Relaxed structures from a DFT study of interstitial C at the 1/2⟨110⟩ 60° dislocation in Cu (Fm-3m)

They can include metastable forms and reference structures, such as a clean host or a free molecule. Learned potentials proposed many of the starting structures, and made any amorphous part.

The defect in the dipole's cell (CCu630), relaxed in PBEsol with the first 420 atoms held:
631
Lattice="38.3183 0 -0.6299 1.134 24.7042 0.6525 0 0 7.559" pbc="T T T"
Cu 18.339 0.992 -0.262
Cu 37.302 9.267 -0.253
Cu 19.851 2.97 -0.183
Cu 34.447 11.239 -0.177
Cu 25.798 4.902 -0.086
Cu 21.376 4.965 -0.121
Cu 16.905 5.121 -0.135
Cu 22.924 6.986 -0.073
Cu 27.272 6.958 -0.053
Cu 31.613 7.018 -0.056
Cu 18.603 7.118 -0.092
Cu 35.933 7.139 -0.117
Cu 33.022 9.123 -0.106
Cu 36.321 1.027 0.007
Cu 33.232 2.956 -0.027
Cu 37.722 3.107 0.033
Cu 30.205 4.933 -0.049
Cu 34.618 5.036 -0.019
Cu 20.152 9.137 -0.045
Cu 1.882 7.311 0.271
Cu 36.044 23.65 0.636
Cu 2.519 1.179 0.718
Cu 0.779 5.183 0.729
Cu 37.773 19.651 0.664
Cu 39.147 21.733 0.676
Cu 3.948 3.23 0.837
Cu 7.054 1.239 0.867
Cu 38.01 13.446 0.908
Cu 16.083 1.089 0.986
Cu 11.574 1.232 0.953
Cu 8.514 3.272 1.002
Cu 5.376 5.264 1.049
Cu 36.582 11.314 0.997
Cu 17.604 3.058 1.067
Cu 13.071 3.241 1.051
Cu 19.151 5.034 1.129
Cu 14.624 5.216 1.125
Cu 9.965 5.306 1.124
Cu 38.073 7.225 1.056
Cu 35.164 9.186 1.094
Cu 34.068 0.947 1.237
Cu 31.001 2.902 1.207
Cu 23.59 4.921 1.154
Cu 28.002 4.907 1.194
Cu 32.408 4.977 1.225
Cu 20.756 7.04 1.176
Cu 25.098 6.959 1.198
Cu 29.444 6.98 1.209
Cu 33.777 7.071 1.185
Cu 16.478 7.215 1.163
Cu 8.213 7.37 1.197
Cu 12.332 7.409 1.169
Cu 22.288 9.067 1.22
Cu 30.876 9.075 1.191
Cu 18.027 9.23 1.212
Cu 13.807 9.441 1.219
Cu 9.595 9.493 1.25
Cu 35.471 3.026 1.258
Cu 36.843 5.107 1.274
Cu 5.38 9.435 1.33
Cu 19.519 11.247 1.256
Cu 6.79 11.538 1.327
Cu 15.279 11.455 1.26
Cu 11.032 11.574 1.276
Cu 16.753 13.47 1.3
Cu 8.23 13.638 1.325
Cu 12.496 13.624 1.302
Cu 9.696 15.72 1.333
Cu 13.987 15.659 1.337
Cu 6.839 17.767 1.347
Cu 3.883 19.775 1.335
Cu 2.234 23.81 1.326
Cu 4.005 7.338 1.35
Cu 2.533 11.462 1.442
Cu 3.964 13.57 1.393
Cu 1.111 15.571 1.445
Cu 5.401 15.675 1.358
Cu 2.503 17.683 1.365
Cu 15.524 17.684 1.382
Cu 11.186 17.778 1.36
Cu 17.148 19.687 1.429
Cu 8.288 19.837 1.367
Cu 12.703 19.811 1.406
Cu 5.296 21.849 1.355
Cu 9.753 21.882 1.421
Cu 6.732 23.905 1.412
Cu 1.119 9.351 1.524
Cu 14.21 21.822 1.469
Cu 15.713 23.815 1.548
Cu 11.227 23.913 1.505
Cu 0.26 1.11 1.93
Cu 36.899 21.653 1.904
Cu 38.3 23.733 1.927
Cu 1.669 3.186 1.986
Cu 38.663 17.619 2.031
Cu 4.785 1.219 2.052
Cu 9.318 1.248 2.18
Cu 13.827 1.177 2.232
Cu 6.231 3.251 2.2
Cu 3.078 5.236 2.17
Cu 38.716 11.397 2.162
Cu 37.29 15.494 2.156
Cu 18.339 0.992 2.257
Cu 19.851 2.97 2.336
Cu 15.343 3.156 2.32
Cu 10.794 3.279 2.294
Cu 37.302 9.267 2.267
Cu 34.447 11.239 2.343
Cu 25.798 4.902 2.434
Cu 21.376 4.965 2.399
Cu 16.905 5.121 2.384
Cu 7.662 5.286 2.365
Cu 12.299 5.29 2.387
Cu 22.924 6.986 2.447
Cu 18.603 7.118 2.427
Cu 35.933 7.139 2.403
Cu 14.389 7.326 2.424
Cu 10.282 7.41 2.438
Cu 33.022 9.123 2.414
Cu 36.321 1.027 2.526
Cu 33.232 2.956 2.492
Cu 30.205 4.933 2.47
Cu 34.618 5.036 2.501
Cu 27.272 6.958 2.466
Cu 31.613 7.018 2.463
Cu 6.117 7.343 2.503
Cu 20.152 9.137 2.475
Cu 15.915 9.339 2.473
Cu 7.49 9.461 2.54
Cu 11.7 9.499 2.49
Cu 17.398 11.351 2.517
Cu 13.156 11.537 2.525
Cu 37.722 3.107 2.552
Cu 4.665 11.505 2.634
Cu 8.911 11.566 2.556
Cu 6.098 13.609 2.611
Cu 10.362 13.648 2.569
Cu 14.627 13.561 2.56
Cu 16.121 15.583 2.602
Cu 7.548 15.706 2.6
Cu 11.843 15.705 2.593
Cu 4.669 17.732 2.61
Cu 13.359 17.744 2.632
Cu 9.011 17.784 2.611
Cu 1.675 19.72 2.579
Cu 6.086 19.815 2.609
Cu 10.493 19.836 2.647
Cu 3.066 21.799 2.589
Cu 7.524 21.876 2.647
Cu 4.482 23.87 2.623
Cu 3.256 9.406 2.669
Cu 1.828 13.517 2.715
Cu 3.254 15.63 2.651
Cu 14.919 19.76 2.68
Cu 16.449 21.751 2.742
Cu 11.98 21.866 2.709
Cu 8.982 23.918 2.724
Cu 1.882 7.311 2.79
Cu 17.964 23.725 2.821
Cu 13.468 23.881 2.791
Cu 2.519 1.179 3.238
Cu 0.779 5.183 3.249
Cu 37.773 19.651 3.183
Cu 39.147 21.733 3.195
Cu 36.044 23.65 3.156
Cu 7.054 1.239 3.387
Cu 3.948 3.23 3.357
Cu 38.01 13.446 3.427
Cu 16.083 1.089 3.505
Cu 11.574 1.232 3.472
Cu 8.514 3.272 3.521
Cu 36.582 11.314 3.517
Cu 17.604 3.058 3.587
Cu 13.071 3.241 3.571
Cu 19.151 5.034 3.649
Cu 14.624 5.216 3.644
Cu 5.376 5.264 3.569
Cu 9.965 5.306 3.644
Cu 38.073 7.225 3.576
Cu 35.164 9.186 3.614
Cu 31.001 2.902 3.727
Cu 23.59 4.921 3.674
Cu 28.002 4.907 3.713
Cu 32.408 4.977 3.744
Cu 20.756 7.04 3.696
Cu 25.098 6.959 3.718
Cu 29.444 6.98 3.729
Cu 33.777 7.071 3.705
Cu 16.478 7.215 3.683
Cu 8.213 7.37 3.717
Cu 12.332 7.409 3.689
Cu 22.288 9.067 3.739
Cu 30.876 9.075 3.711
Cu 18.027 9.23 3.732
Cu 13.807 9.441 3.739
Cu 34.068 0.947 3.757
Cu 35.471 3.026 3.777
Cu 36.843 5.107 3.793
Cu 5.38 9.435 3.849
Cu 9.595 9.493 3.769
Cu 19.519 11.247 3.776
Cu 6.79 11.538 3.847
Cu 15.279 11.455 3.779
Cu 11.032 11.574 3.796
Cu 16.753 13.47 3.819
Cu 8.23 13.638 3.844
Cu 12.496 13.624 3.822
Cu 2.234 23.81 3.846
Cu 4.005 7.338 3.87
Cu 3.964 13.57 3.913
Cu 5.401 15.675 3.878
Cu 9.696 15.72 3.853
Cu 13.987 15.659 3.857
Cu 2.503 17.683 3.885
Cu 15.524 17.684 3.902
Cu 6.839 17.767 3.866
Cu 11.186 17.778 3.88
Cu 17.148 19.687 3.948
Cu 3.883 19.775 3.854
Cu 8.288 19.837 3.887
Cu 12.703 19.811 3.925
Cu 5.296 21.849 3.875
Cu 9.753 21.882 3.941
Cu 6.732 23.905 3.932
Cu 1.119 9.351 4.043
Cu 2.533 11.462 3.961
Cu 1.111 15.571 3.965
Cu 14.21 21.822 3.989
Cu 11.227 23.913 4.024
Cu 15.713 23.815 4.068
Cu 0.26 1.11 4.449
Cu 36.899 21.653 4.424
Cu 38.3 23.733 4.447
Cu 1.669 3.186 4.505
Cu 38.663 17.619 4.55
Cu 4.785 1.219 4.571
Cu 9.318 1.248 4.7
Cu 6.231 3.251 4.719
Cu 3.078 5.236 4.69
Cu 38.716 11.397 4.681
Cu 37.29 15.494 4.676
Cu 18.339 0.992 4.777
Cu 13.827 1.177 4.751
Cu 15.343 3.156 4.84
Cu 10.794 3.279 4.814
Cu 37.302 9.267 4.786
Cu 19.851 2.97 4.856
Cu 21.376 4.965 4.919
Cu 16.905 5.121 4.904
Cu 7.662 5.286 4.885
Cu 12.299 5.29 4.907
Cu 18.603 7.118 4.947
Cu 35.933 7.139 4.922
Cu 14.389 7.326 4.943
Cu 33.022 9.123 4.934
Cu 34.447 11.239 4.862
Cu 36.321 1.027 5.046
Cu 33.232 2.956 5.012
Cu 25.798 4.902 4.953
Cu 30.205 4.933 4.99
Cu 34.618 5.036 5.02
Cu 22.924 6.986 4.966
Cu 27.272 6.958 4.986
Cu 31.613 7.018 4.983
Cu 6.117 7.343 5.022
Cu 10.282 7.41 4.958
Cu 20.152 9.137 4.994
Cu 15.915 9.339 4.992
Cu 11.7 9.499 5.01
Cu 17.398 11.351 5.037
Cu 13.156 11.537 5.045
Cu 37.722 3.107 5.072
Cu 7.49 9.461 5.06
Cu 8.911 11.566 5.076
Cu 6.098 13.609 5.131
Cu 10.362 13.648 5.089
Cu 14.627 13.561 5.08
Cu 16.121 15.583 5.122
Cu 7.548 15.706 5.12
Cu 11.843 15.705 5.113
Cu 4.669 17.732 5.129
Cu 9.011 17.784 5.13
Cu 1.675 19.72 5.099
Cu 6.086 19.815 5.129
Cu 3.066 21.799 5.109
Cu 4.482 23.87 5.142
Cu 3.256 9.406 5.188
Cu 4.665 11.505 5.153
Cu 1.828 13.517 5.234
Cu 3.254 15.63 5.17
Cu 13.359 17.744 5.151
Cu 10.493 19.836 5.167
Cu 14.919 19.76 5.199
Cu 7.524 21.876 5.167
Cu 11.98 21.866 5.229
Cu 8.982 23.918 5.244
Cu 1.882 7.311 5.31
Cu 16.449 21.751 5.262
Cu 17.964 23.725 5.341
Cu 13.468 23.881 5.311
Cu 37.773 19.651 5.703
Cu 39.147 21.733 5.715
Cu 36.044 23.65 5.675
Cu 2.519 1.179 5.758
Cu 0.779 5.183 5.768
Cu 7.054 1.239 5.907
Cu 3.948 3.23 5.877
Cu 38.01 13.446 5.947
Cu 16.083 1.089 6.025
Cu 11.574 1.232 5.992
Cu 8.514 3.272 6.041
Cu 36.582 11.314 6.036
Cu 17.604 3.058 6.107
Cu 13.071 3.241 6.09
Cu 5.376 5.264 6.088
Cu 38.073 7.225 6.096
Cu 35.164 9.186 6.133
Cu 31.001 2.902 6.247
Cu 23.59 4.921 6.194
Cu 28.002 4.907 6.233
Cu 19.151 5.034 6.168
Cu 14.624 5.216 6.164
Cu 9.965 5.306 6.164
Cu 20.756 7.04 6.215
Cu 25.098 6.959 6.237
Cu 29.444 6.98 6.249
Cu 33.777 7.071 6.224
Cu 16.478 7.215 6.202
Cu 8.213 7.37 6.236
Cu 12.332 7.409 6.209
Cu 30.876 9.075 6.231
Cu 34.068 0.947 6.277
Cu 35.471 3.026 6.297
Cu 32.408 4.977 6.264
Cu 36.843 5.107 6.313
Cu 22.288 9.067 6.259
Cu 18.027 9.23 6.251
Cu 13.807 9.441 6.258
Cu 9.595 9.493 6.289
Cu 19.519 11.247 6.296
Cu 15.279 11.455 6.299
Cu 11.032 11.574 6.316
Cu 16.753 13.47 6.339
Cu 12.496 13.624 6.342
Cu 4.005 7.338 6.389
Cu 5.38 9.435 6.369
Cu 6.79 11.538 6.367
Cu 3.964 13.57 6.433
Cu 8.23 13.638 6.364
Cu 5.401 15.675 6.397
Cu 9.696 15.72 6.373
Cu 13.987 15.659 6.377
Cu 2.503 17.683 6.404
Cu 15.524 17.684 6.422
Cu 6.839 17.767 6.386
Cu 11.186 17.778 6.4
Cu 3.883 19.775 6.374
Cu 8.288 19.837 6.406
Cu 12.703 19.811 6.445
Cu 5.296 21.849 6.395
Cu 2.234 23.81 6.365
Cu 2.533 11.462 6.481
Cu 1.111 15.571 6.484
Cu 17.148 19.687 6.468
Cu 14.21 21.822 6.509
Cu 9.753 21.882 6.461
Cu 6.732 23.905 6.452
Cu 11.227 23.913 6.544
Cu 1.119 9.351 6.563
Cu 15.713 23.815 6.588
Cu 36.899 21.653 6.944
Cu 0.26 1.11 6.969
Cu 1.669 3.186 7.025
Cu 38.3 23.733 6.966
Cu 4.785 1.219 7.091
Cu 38.663 17.619 7.07
Cu 9.318 1.248 7.22
Cu 6.231 3.251 7.239
Cu 3.078 5.236 7.209
Cu 38.716 11.397 7.201
Cu 37.29 15.494 7.196
Cu 13.827 1.177 7.271
Cu 10.794 3.279 7.334
Cu 15.343 3.156 7.359
Cu 7.662 5.286 7.405
Cu 12.299 5.29 7.426
Cu 6.117 7.343 7.542
Cu 14.389 7.326 7.463
Cu 10.282 7.41 7.478
Cu 15.915 9.339 7.512
Cu 11.7 9.499 7.53
Cu 7.49 9.461 7.58
Cu 17.398 11.351 7.556
Cu 13.156 11.537 7.565
Cu 8.911 11.566 7.595
Cu 10.362 13.648 7.61
Cu 14.627 13.561 7.599
Cu 16.121 15.583 7.641
Cu 7.548 15.706 7.64
Cu 11.843 15.705 7.633
Cu 4.669 17.732 7.649
Cu 1.675 19.72 7.619
Cu 6.086 19.815 7.648
Cu 3.066 21.799 7.628
Cu 3.256 9.406 7.708
Cu 4.665 11.505 7.673
Cu 6.098 13.609 7.651
Cu 3.254 15.63 7.69
Cu 13.359 17.744 7.671
Cu 9.011 17.784 7.651
Cu 10.493 19.836 7.686
Cu 14.919 19.76 7.72
Cu 7.524 21.876 7.688
Cu 11.98 21.866 7.75
Cu 4.482 23.87 7.662
Cu 1.828 13.517 7.754
Cu 16.449 21.751 7.781
Cu 8.982 23.918 7.763
Cu 13.468 23.881 7.83
Cu 17.964 23.725 7.86
Cu 22.828 0.86 -0.225
Cu 27.321 0.818 -0.134
Cu 31.818 0.885 -0.05
Cu 24.319 2.868 -0.137
Cu 28.773 2.868 -0.077
Cu 30.178 11.133 -0.064
Cu 31.612 13.238 -0.097
Cu 24.432 9.026 -0.036
Cu 28.731 9.033 -0.047
Cu 25.911 11.083 -0.017
Cu 21.645 11.161 -0.005
Cu 23.114 13.189 0.027
Cu 27.364 13.16 -0.006
Cu 28.788 15.267 0.003
Cu 30.168 17.391 0.024
Cu 24.564 15.232 0.056
Cu 25.96 17.319 0.119
Cu 21.852 17.393 0.131
Cu 23.992 19.449 0.164
Cu 28.686 19.463 0.282
Cu 25.496 21.47 0.267
Cu 22.466 23.559 0.326
Cu 30.096 21.491 0.434
Cu 26.986 23.488 0.42
Cu 33.27 19.517 0.492
Cu 34.648 21.577 0.608
Cu 31.527 23.529 0.551
Cu 36.52 17.537 0.84
Cu 20.587 0.911 1.012
Cu 35.158 15.408 0.995
Cu 25.075 0.821 1.081
Cu 22.087 2.909 1.095
Cu 32.312 11.18 1.149
Cu 33.744 13.291 1.09
Cu 32.274 17.395 1.141
Cu 29.569 0.838 1.171
Cu 26.546 2.855 1.152
Cu 26.582 9.017 1.222
Cu 28.046 11.094 1.224
Cu 29.487 13.197 1.217
Cu 30.903 15.297 1.201
Cu 23.776 11.105 1.252
Cu 25.239 13.158 1.273
Cu 20.99 13.263 1.294
Cu 26.676 15.237 1.293
Cu 22.455 15.281 1.331
Cu 18.238 15.485 1.344
Cu 28.054 17.356 1.345
Cu 23.907 17.326 1.378
Cu 19.775 17.5 1.391
Cu 26.326 19.439 1.421
Cu 21.663 19.511 1.425
Cu 23.208 21.504 1.501
Cu 18.695 21.662 1.491
Cu 30.964 19.474 1.599
Cu 27.787 21.459 1.615
Cu 24.716 23.518 1.61
Cu 20.217 23.633 1.573
Cu 29.253 23.494 1.743
Cu 32.369 21.513 1.793
Cu 35.544 19.575 1.872
Cu 33.784 23.578 1.864
Cu 34.396 17.446 2.225
Cu 22.829 0.858 2.296
Cu 35.878 13.363 2.258
Cu 27.319 0.816 2.385
Cu 24.319 2.87 2.381
Cu 28.773 2.866 2.441
Cu 31.612 13.237 2.425
Cu 33.026 15.339 2.37
Cu 31.815 0.882 2.469
Cu 24.433 9.026 2.483
Cu 28.731 9.033 2.471
Cu 25.91 11.083 2.502
Cu 30.178 11.131 2.454
Cu 21.645 11.161 2.515
Cu 23.113 13.189 2.547
Cu 27.363 13.159 2.507
Cu 28.785 15.261 2.519
Cu 30.162 17.379 2.532
Cu 18.871 13.363 2.558
Cu 24.562 15.231 2.577
Cu 20.347 15.376 2.598
Cu 25.962 17.31 2.606
Cu 21.851 17.395 2.643
Cu 17.665 17.6 2.65
Cu 23.949 19.451 2.673
Cu 19.388 19.597 2.691
Cu 28.655 19.443 2.769
Cu 25.47 21.488 2.772
Cu 20.949 21.569 2.756
Cu 22.467 23.557 2.848
Cu 26.981 23.483 2.938
Cu 33.284 19.514 3.004
Cu 30.076 21.474 2.961
Cu 34.653 21.577 3.123
Cu 31.517 23.521 3.072
Cu 36.521 17.537 3.361
Cu 20.586 0.912 3.532
Cu 35.158 15.408 3.516
Cu 25.075 0.824 3.598
Cu 22.088 2.908 3.614
Cu 33.744 13.291 3.61
Cu 29.564 0.839 3.69
Cu 26.546 2.856 3.672
Cu 26.581 9.015 3.741
Cu 28.045 11.092 3.743
Cu 32.313 11.178 3.668
Cu 29.485 13.188 3.736
Cu 30.894 15.298 3.721
Cu 32.277 17.39 3.654
Cu 23.775 11.102 3.771
Cu 25.235 13.146 3.793
Cu 20.987 13.261 3.813
Cu 26.669 15.203 3.808
Cu 22.447 15.276 3.848
Cu 28.071 17.299 3.829
Cu 18.239 15.484 3.863
Cu 23.892 17.318 3.887
Cu 19.778 17.498 3.911
Cu 21.653 19.507 3.946
Cu 26.176 19.477 3.89
Cu 23.21 21.497 4.023
Cu 18.694 21.662 4.01
Cu 31.029 19.485 4.107
Cu 27.779 21.46 4.134
Cu 24.717 23.518 4.135
Cu 20.216 23.634 4.092
Cu 32.405 21.53 4.306
Cu 29.246 23.494 4.262
Cu 35.544 19.576 4.393
Cu 33.797 23.587 4.381
Cu 34.394 17.448 4.744
Cu 22.829 0.857 4.817
Cu 35.878 13.363 4.778
Cu 27.319 0.821 4.904
Cu 24.318 2.868 4.902
Cu 31.611 13.237 4.944
Cu 33.023 15.34 4.89
Cu 31.825 0.894 4.988
Cu 28.773 2.869 4.961
Cu 24.432 9.024 5.002
Cu 28.73 9.034 4.991
Cu 25.909 11.077 5.022
Cu 30.178 11.13 4.975
Cu 21.643 11.158 5.035
Cu 27.361 13.146 5.031
Cu 28.784 15.241 5.041
Cu 30.183 17.372 5.049
Cu 23.107 13.181 5.067
Cu 18.871 13.364 5.078
Cu 24.547 15.211 5.097
Cu 20.347 15.376 5.12
Cu 25.91 17.232 5.141
C 27.296 18.538 5.11
Cu 21.853 17.395 5.167
Cu 17.667 17.6 5.169
Cu 23.924 19.445 5.208
Cu 19.386 19.598 5.211
Cu 28.872 19.538 5.331
Cu 25.467 21.488 5.311
Cu 20.949 21.568 5.276
Cu 22.467 23.555 5.368
Cu 33.284 19.518 5.529
Cu 30.16 21.538 5.477
Cu 26.981 23.49 5.458
Cu 34.655 21.58 5.645
Cu 31.55 23.553 5.59
Cu 36.52 17.538 5.88
Cu 35.157 15.409 6.035
Cu 25.073 0.823 6.12
Cu 20.585 0.913 6.05
Cu 22.088 2.91 6.133
Cu 33.744 13.291 6.128
Cu 29.572 0.846 6.211
Cu 26.546 2.856 6.192
Cu 32.313 11.178 6.187
Cu 30.896 15.301 6.243
Cu 32.276 17.398 6.18
Cu 26.581 9.015 6.261
Cu 23.776 11.102 6.292
Cu 28.045 11.091 6.266
Cu 25.238 13.148 6.313
Cu 29.485 13.19 6.257
Cu 20.987 13.26 6.334
Cu 26.674 15.209 6.338
Cu 22.447 15.275 6.373
Cu 18.24 15.484 6.383
Cu 23.893 17.316 6.427
Cu 28.074 17.332 6.415
Cu 19.778 17.499 6.432
Cu 21.659 19.507 6.471
Cu 26.296 19.471 6.492
Cu 23.212 21.495 6.549
Cu 18.693 21.662 6.53
Cu 20.215 23.634 6.611
Cu 31.019 19.493 6.655
Cu 27.814 21.484 6.659
Cu 24.718 23.514 6.658
Cu 32.4 21.534 6.833
Cu 29.263 23.508 6.781
Cu 35.54 19.577 6.914
Cu 33.797 23.588 6.905
Cu 35.877 13.363 7.297
Cu 34.392 17.451 7.266
Cu 33.025 15.341 7.408
Cu 18.871 13.364 7.598
Cu 20.347 15.376 7.641
Cu 17.665 17.6 7.689
Cu 19.388 19.598 7.73
Cu 20.947 21.57 7.794

The defect in the perfect supercell (CCu243), relaxed in PBEsol with the first 33 atoms held:
244
Lattice="19.6389 0 1.2598 10.9105 18.5157 1.2598 0 0 7.559" pbc="T T T"
Cu 8.001 2.057 1.26
Cu 5.092 4.115 1.26
Cu 9.456 4.115 1.26
Cu 7.274 4.115 2.52
Cu 4.364 6.172 2.52
Cu 13.093 6.172 2.52
Cu 21.821 6.172 2.52
Cu 18.912 8.229 2.52
Cu 8.001 2.057 3.78
Cu 5.092 4.115 3.78
Cu 9.456 4.115 3.78
Cu 16.729 8.229 3.78
Cu 21.094 8.229 3.78
Cu 18.184 10.287 3.78
Cu 7.274 4.115 5.039
Cu 4.364 6.172 5.039
Cu 13.093 6.172 5.039
Cu 21.821 6.172 5.039
Cu 18.912 8.229 5.039
Cu 8.001 2.057 6.299
Cu 5.092 4.115 6.299
Cu 9.456 4.115 6.299
Cu 16.729 8.229 6.299
Cu 21.094 8.229 6.299
Cu 18.184 10.287 6.299
Cu 7.274 4.115 7.559
Cu 4.364 6.172 7.559
Cu 13.093 6.172 7.559
Cu 21.821 6.172 7.559
Cu 18.912 8.229 7.559
Cu 16.729 8.229 8.819
Cu 21.094 8.229 8.819
Cu 18.184 10.287 8.819
Cu 0.02 0.029 0.005
Cu 2.195 0.002 1.261
Cu 6.551 0.001 1.26
Cu 10.907 0 1.259
Cu 15.255 0.029 1.269
Cu 3.641 2.058 1.26
Cu 12.364 2.058 1.26
Cu 16.724 2.076 1.26
Cu 13.818 4.12 1.26
Cu 6.546 6.168 1.26
Cu 10.912 6.166 1.259
Cu 15.274 6.178 1.259
Cu 8.001 8.22 1.261
Cu 12.367 8.223 1.259
Cu 9.46 10.268 1.261
Cu 13.822 10.286 1.259
Cu 10.93 12.315 1.268
Cu 12.402 14.396 1.267
Cu 0 0.002 2.518
Cu 4.375 0.001 2.52
Cu 8.729 0.001 2.519
Cu 13.078 0.007 2.524
Cu 17.447 0.034 2.529
Cu 1.454 2.056 2.518
Cu 5.821 2.058 2.52
Cu 10.182 2.058 2.519
Cu 14.54 2.071 2.522
Cu 18.91 2.072 2.522
Cu 2.909 4.113 2.519
Cu 11.637 4.113 2.519
Cu 15.999 4.128 2.518
Cu 20.367 4.119 2.52
Cu 8.728 6.166 2.52
Cu 17.456 6.178 2.52
Cu 5.818 8.224 2.521
Cu 10.186 8.216 2.518
Cu 14.547 8.23 2.518
Cu 23.273 8.226 2.52
Cu 7.274 10.271 2.524
Cu 11.646 10.272 2.521
Cu 16.004 10.286 2.518
Cu 20.363 10.285 2.52
Cu 24.723 10.275 2.521
Cu 8.737 12.31 2.529
Cu 13.105 12.337 2.523
Cu 17.457 12.344 2.519
Cu 21.811 12.341 2.521
Cu 26.166 12.315 2.527
Cu 10.202 14.388 2.535
Cu 14.564 14.399 2.523
Cu 18.91 14.401 2.519
Cu 23.258 14.399 2.521
Cu 11.67 16.46 2.526
Cu 16.012 16.459 2.518
Cu 20.359 16.459 2.521
Cu 24.694 16.465 2.53
Cu 27.586 14.329 2.59
Cu 29.142 16.535 2.589
Cu 2.194 0.005 3.776
Cu 6.553 0.001 3.78
Cu 10.902 0.003 3.78
Cu 15.262 0.013 3.78
Cu 3.641 2.06 3.778
Cu 12.36 2.062 3.78
Cu 16.721 2.082 3.78
Cu 13.817 4.123 3.78
Cu 18.182 4.128 3.779
Cu 6.546 6.169 3.78
Cu 10.912 6.166 3.779
Cu 15.274 6.178 3.78
Cu 19.639 6.175 3.779
Cu 8.003 8.216 3.78
Cu 12.368 8.221 3.779
Cu 9.464 10.262 3.779
Cu 13.825 10.282 3.779
Cu 22.545 10.284 3.781
Cu 10.923 12.331 3.779
Cu 15.283 12.342 3.779
Cu 19.632 12.343 3.779
Cu 23.991 12.339 3.784
Cu 12.382 14.396 3.778
Cu 16.739 14.401 3.78
Cu 21.084 14.4 3.778
Cu 25.425 14.398 3.792
Cu 13.843 16.458 3.779
Cu 18.183 16.459 3.779
Cu 22.531 16.461 3.784
Cu 26.893 16.472 3.799
Cu 0.019 0.03 5.032
Cu 4.374 0.003 5.038
Cu 8.728 0 5.04
Cu 13.08 0.007 5.036
Cu 17.448 0.034 5.029
Cu 1.462 2.069 5.038
Cu 5.822 2.059 5.039
Cu 10.181 2.058 5.041
Cu 14.539 2.072 5.038
Cu 18.911 2.073 5.035
Cu 2.912 4.118 5.04
Cu 11.638 4.114 5.041
Cu 15.999 4.128 5.042
Cu 20.367 4.12 5.038
Cu 8.73 6.166 5.039
Cu 17.457 6.178 5.04
Cu 5.818 8.225 5.04
Cu 10.187 8.217 5.041
Cu 14.548 8.231 5.04
Cu 23.276 8.231 5.04
Cu 7.276 10.272 5.037
Cu 11.645 10.273 5.037
Cu 16.003 10.286 5.04
Cu 20.364 10.286 5.039
Cu 24.732 10.288 5.041
Cu 8.738 12.31 5.03
Cu 13.107 12.337 5.035
Cu 17.456 12.343 5.04
Cu 21.81 12.343 5.039
Cu 26.185 12.342 5.04
Cu 10.203 14.387 5.02
Cu 14.564 14.399 5.035
Cu 18.912 14.4 5.04
Cu 23.252 14.402 5.04
Cu 27.632 14.389 5.04
Cu 11.67 16.462 5.026
Cu 16.012 16.459 5.041
Cu 20.356 16.458 5.039
Cu 24.713 16.464 5.041
Cu 29.102 16.471 5.038
Cu 2.196 0.008 6.298
Cu 6.55 0 6.3
Cu 10.907 0 6.301
Cu 15.255 0.029 6.291
Cu 3.643 2.06 6.299
Cu 12.363 2.058 6.3
Cu 16.725 2.076 6.298
Cu 13.819 4.121 6.3
Cu 18.184 4.125 6.298
Cu 6.545 6.168 6.299
Cu 10.912 6.166 6.3
Cu 15.274 6.178 6.3
Cu 19.639 6.176 6.299
Cu 8.002 8.219 6.298
Cu 12.367 8.224 6.299
Cu 9.462 10.268 6.298
Cu 13.821 10.286 6.299
Cu 22.544 10.286 6.299
Cu 10.93 12.315 6.29
Cu 15.278 12.344 6.3
Cu 19.634 12.343 6.299
Cu 23.99 12.342 6.298
Cu 12.402 14.395 6.288
Cu 16.737 14.401 6.298
Cu 21.083 14.4 6.301
Cu 25.425 14.399 6.292
Cu 13.838 16.461 6.298
Cu 18.185 16.458 6.3
Cu 22.531 16.461 6.295
Cu 26.894 16.472 6.283
Cu 27.593 14.325 7.489
Cu 29.148 16.53 7.488
Cu 4.373 0.002 7.56
Cu 8.727 0.001 7.559
Cu 13.086 0.002 7.56
Cu 17.453 0.042 7.558
Cu 1.462 2.069 7.559
Cu 5.823 2.058 7.559
Cu 10.181 2.059 7.559
Cu 14.543 2.073 7.559
Cu 18.914 2.072 7.558
Cu 2.912 4.118 7.559
Cu 11.638 4.112 7.56
Cu 16 4.126 7.559
Cu 20.367 4.121 7.559
Cu 8.729 6.168 7.559
Cu 17.457 6.176 7.559
Cu 5.819 8.223 7.559
Cu 10.185 8.218 7.559
Cu 14.547 8.232 7.558
Cu 23.273 8.226 7.559
Cu 7.271 10.272 7.56
Cu 11.643 10.271 7.559
Cu 16.005 10.285 7.559
Cu 20.362 10.286 7.559
Cu 24.723 10.275 7.559
Cu 8.732 12.303 7.559
Cu 13.098 12.342 7.558
Cu 17.458 12.343 7.559
Cu 21.811 12.342 7.558
Cu 26.165 12.316 7.554
Cu 10.281 14.336 7.555
Cu 14.565 14.403 7.557
Cu 18.908 14.4 7.559
Cu 23.257 14.399 7.559
Cu 11.678 16.472 7.558
Cu 16.012 16.46 7.559
Cu 20.361 16.459 7.559
Cu 24.693 16.464 7.551
Cu 18.184 4.125 8.82
Cu 19.64 6.176 8.819
Cu 22.542 10.284 8.819
Cu 15.278 12.344 8.817
Cu 19.635 12.343 8.818
Cu 23.989 12.336 8.82
Cu 16.734 14.401 8.819
Cu 21.083 14.399 8.819
Cu 25.417 14.388 8.819
C 28.367 15.43 8.819
Cu 13.838 16.461 8.818
Cu 18.187 16.459 8.819
Cu 22.53 16.456 8.821
Cu 26.814 16.524 8.822
